Relaxed surfaces of Cr3Mo2O12 (Pbcn)

Miller indices refer to the conventional cell with roughly a = 12.2 Å, b = 8.4 Å, c = 8.4 Å. A slab's termination, or an adsorbate's site, needn't be the most stable one. Unless it was free, the lattice is the bulk crystal's, which may come from another functional.

A (001) slab (24 Cr, 16 Mo and 96 O atoms, net moment 12 μB), relaxed in r2SCAN:
136
Lattice="8.3873 0 0 0 12.4381 0 0 0 31.1092" pbc="T T F"
O 7.314 11.53 7.359
O 0.078 3.327 7.873
O 3.84 6.993 8.009
O 4.195 3.358 8.131
O 4.454 11.238 8.346
O 5.965 0.96 8.391
O 2.114 5.308 8.401
Cr 4.272 5.367 8.408
O 0.179 7.481 8.438
O 5.988 5.344 8.491
O 2.288 9.252 8.518
Cr 6.284 11.451 8.51
O 1.971 0.619 8.561
Cr 2.13 7.303 8.624
O 6.415 9.522 8.637
Mo 0.927 4.093 9.105
Mo 5.046 2.234 9.209
Mo 7.463 8.364 9.522
Mo 3.297 10.363 9.457
Cr 1.999 1.012 10.083
O 1.855 2.861 10.056
O 8.198 4.997 10.131
O 3.905 1.295 10.196
O 6.125 3.206 10.208
O 6.702 11.581 10.236
Cr 6.296 5.19 10.34
O 4.293 5.325 10.301
O 2.311 7.205 10.447
O 0.204 0.97 10.51
O 0.049 9.302 10.511
O 4.222 9.405 10.459
O 6.502 7.174 10.587
O 2.307 11.489 10.571
Cr 7.598 0.007 11.453
Cr 3.309 6.254 11.472
O 4.182 3.135 12.241
O 2.283 0.942 12.283
O 0.054 3.139 12.284
O 6.471 5.264 12.346
O 4.389 7.173 12.301
O 0.189 11.475 12.322
O 6.593 0.855 12.449
O 2.341 5.359 12.485
Cr 6.303 7.266 12.589
Cr 2.129 11.407 12.579
O 8.236 7.422 12.706
O 6.167 9.202 12.671
O 1.974 9.473 12.702
O 4.054 11.239 12.676
Mo 3.304 2.142 13.274
Mo 7.525 4.074 13.33
Mo 0.973 8.374 13.696
Mo 5.164 10.281 13.681
O 4.464 1.203 14.246
O 6.521 2.959 14.299
O 2.316 3.236 14.287
O 0.262 5.02 14.329
Cr 6.376 1.034 14.41
Cr 2.188 5.169 14.422
O 6.085 7.08 14.513
O 1.91 11.603 14.503
O 8.333 0.959 14.659
O 4.146 5.258 14.674
O 2.001 7.173 14.713
O 0.041 9.331 14.704
O 4.232 9.318 14.685
O 6.205 11.472 14.684
Cr 0.924 0.004 15.55
Cr 5.117 6.223 15.56
O 6.195 0.954 16.396
O 0.039 3.099 16.425
O 4.234 3.112 16.405
O 2.012 5.253 16.425
O 8.34 11.477 16.435
O 4.139 7.178 16.451
O 1.891 0.861 16.596
O 6.104 5.384 16.606
Cr 2.183 7.253 16.699
Cr 6.382 11.388 16.687
O 2.328 9.178 16.811
O 6.51 9.455 16.822
O 4.456 11.24 16.781
O 0.27 7.422 16.863
Mo 5.167 2.155 17.413
Mo 0.97 4.062 17.428
Mo 7.497 8.361 17.836
Mo 3.331 10.293 17.779
O 4.043 1.203 18.403
O 1.973 2.983 18.439
O 6.167 3.253 18.408
O 8.248 5.02 18.433
Cr 2.11 1.047 18.521
Cr 6.322 5.188 18.53
O 6.535 11.578 18.625
O 2.4 7.074 18.66
O 0.196 0.954 18.809
O 4.382 5.256 18.787
O 6.477 7.161 18.826
O 4.248 9.358 18.826
O 2.278 11.483 18.763
O 8.376 9.354 18.869
Cr 7.502 0.035 19.637
Cr 3.404 6.226 19.657
O 2.308 0.955 20.522
O 6.501 5.27 20.538
O 4.242 3.083 20.598
O 4.398 7.189 20.6
O 6.505 0.986 20.663
O 0.028 3.186 20.65
Cr 2.102 11.409 20.769
O 0.099 11.544 20.809
O 2.508 5.362 20.873
O 8.099 7.514 20.913
O 1.932 9.425 20.902
Cr 6.193 7.231 21.027
O 4.005 11.216 20.978
O 6.048 9.08 21.053
Mo 3.27 2.144 21.587
Mo 7.49 4.144 21.653
Mo 0.853 8.453 21.9
Mo 5.12 10.312 22.004
Cr 6.324 1.084 22.485
O 2.221 3.303 22.473
O 6.165 6.838 22.548
O 6.481 3.033 22.591
Cr 2.09 5.232 22.599
O 1.794 11.563 22.618
O 4.373 1.262 22.672
O 1.772 7.179 22.718
O 6.308 11.527 22.708
Cr 0.079 11.586 22.702
O 0.26 5.019 22.763
O 0.001 9.577 22.978
O 8.034 0.774 23.1
O 4.272 9.546 23.236
O 3.12 5.311 23.751
